Relaxed structures from a DFT study of gaseous CrO(OH); name: hydroxooxochromium

They can include metastable forms and fragments. An ion may have rearranged or come apart. Learned potentials proposed many of the starting structures.

The neutral form of CrO(OH) (1 Cr, 1 H and 2 O atoms, quartet), relaxed in ωB97X-D3(BJ):
4
pbc="F F F"
Cr -0.27 0.813 -0.023
O -1.743 1.021 -0.55
O 0.936 -0.444 0.307
H 1.077 -1.389 0.267

The cation of CrO(OH) (1 Cr, 1 H and 2 O atoms, charge +1, triplet), relaxed in ωB97X-D3(BJ):
4
pbc="F F F"
Cr -0.29 0.808 -0.023
O -1.715 0.897 -0.506
O 0.899 -0.38 0.275
H 1.106 -1.325 0.254

The anion of CrO(OH) (1 Cr, 1 H and 2 O atoms, charge -1, quintet), relaxed in ωB97X-D3(BJ):
4
pbc="F F F"
Cr -0.031 -0.85 -0.009
O -1.519 -1.444 -0.44
O 0.881 0.82 -0.11
H 0.669 1.474 0.559
